Relaxed surfaces of Ag3F2 (C2/m)

Miller indices refer to the conventional cell with roughly a = 6.2 Å, b = 10.3 Å, c = 5.4 Å, beta = 114.0°. A slab's termination, or an adsorbate's site, needn't be the most stable one. Unless it was free, the lattice is the bulk crystal's, which may come from another functional.

A (001) slab with H added as an adsorbate (12 Ag, 8 F and 1 H atoms), relaxed in RPBE with the first 10 atoms held:
21
Lattice="6.2411 0 0 -3.0384 5.4516 0 0 0 23.1954" pbc="T T F"
F 3.784 2.957 5.997
F 0.741 4.745 5.997
Ag 5.219 1.158 6.461
Ag -1.529 5.123 6.461
Ag 1.508 2.567 6.595
Ag 2.959 5.036 8.662
Ag 2.234 0.979 8.878
Ag -0.233 2.428 8.878
F 3.647 2.917 9.36
F 0.772 4.606 9.36
Ag 0.597 0.911 11.255
Ag 3.484 3.565 11.685
Ag 1.288 5.23 11.711
F 2.723 1.378 12.175
F -0.303 3.281 12.673
Ag -0.675 1.218 13.872
Ag -1.64 4.851 13.866
Ag 1.956 3.947 14.181
F 0.937 2.321 15.396
F 2.523 0.59 15.621
H 1.844 1.374 15.61

A (001) slab with H added as an adsorbate (12 Ag, 8 F and 1 H atoms, net moment 0.8 μB), relaxed in RPBE with the first 10 atoms held:
21
Lattice="6.2411 0 0 -3.0384 5.4516 0 0 0 23.1954" pbc="T T F"
F 3.784 2.957 5.997
F 0.741 4.745 5.997
Ag 5.219 1.158 6.461
Ag -1.529 5.123 6.461
Ag 1.508 2.567 6.595
Ag 2.959 5.036 8.662
Ag 2.234 0.979 8.878
Ag -0.233 2.428 8.878
F 3.647 2.917 9.36
F 0.772 4.606 9.36
F 2.484 0.894 11.406
F -0.427 2.606 11.409
Ag 3.452 3.069 11.811
Ag 0.997 4.512 11.808
Ag 0.247 0.426 11.892
Ag 1.726 2.955 14.297
Ag 4.79 0.387 14.37
Ag -2.012 4.382 14.368
F 2.492 0.756 14.643
F -0.571 2.559 14.648
H 2.556 4.372 15.146

A (001) slab with H added as an adsorbate (12 Ag, 8 F and 1 H atoms), relaxed in RPBE with the first 10 atoms held:
21
Lattice="6.2411 0 0 -3.0384 5.4516 0 0 0 23.1954" pbc="T T F"
F 3.784 2.957 5.997
F 0.741 4.745 5.997
Ag 5.219 1.158 6.461
Ag -1.529 5.123 6.461
Ag 1.508 2.567 6.595
Ag 2.959 5.036 8.662
Ag 2.234 0.979 8.878
Ag -0.233 2.428 8.878
F 3.647 2.917 9.36
F 0.772 4.606 9.36
F 2.349 0.815 11.29
F -0.362 2.663 11.317
Ag 3.528 2.89 11.814
Ag 1.026 4.502 11.779
Ag 0.225 0.422 12.001
H 3.468 2.701 13.672
Ag 4.639 0.514 14.101
Ag 1.729 2.791 14.152
Ag -1.965 4.226 14.275
F 2.376 0.437 14.853
F -0.318 2.518 14.853

A (001) slab (12 Ag and 8 F atoms), relaxed in RPBE with the first 10 atoms held:
20
Lattice="6.2411 0 0 -3.0384 5.4516 0 0 0 23.1954" pbc="T T F"
F 3.784 2.957 5.997
F 0.741 4.745 5.997
Ag 5.219 1.158 6.461
Ag -1.529 5.123 6.461
Ag 1.508 2.567 6.595
Ag 2.959 5.036 8.662
Ag 2.234 0.979 8.878
Ag -0.233 2.428 8.878
F 3.647 2.917 9.36
F 0.772 4.606 9.36
F 2.442 0.847 11.335
F -0.445 2.531 11.334
Ag 3.441 3.029 11.818
Ag 0.983 4.479 11.806
Ag 0.261 0.416 12.047
Ag 1.688 2.867 14.084
Ag 4.731 0.31 14.238
Ag -2.014 4.28 14.243
F 2.462 0.679 14.698
F -0.566 2.469 14.685
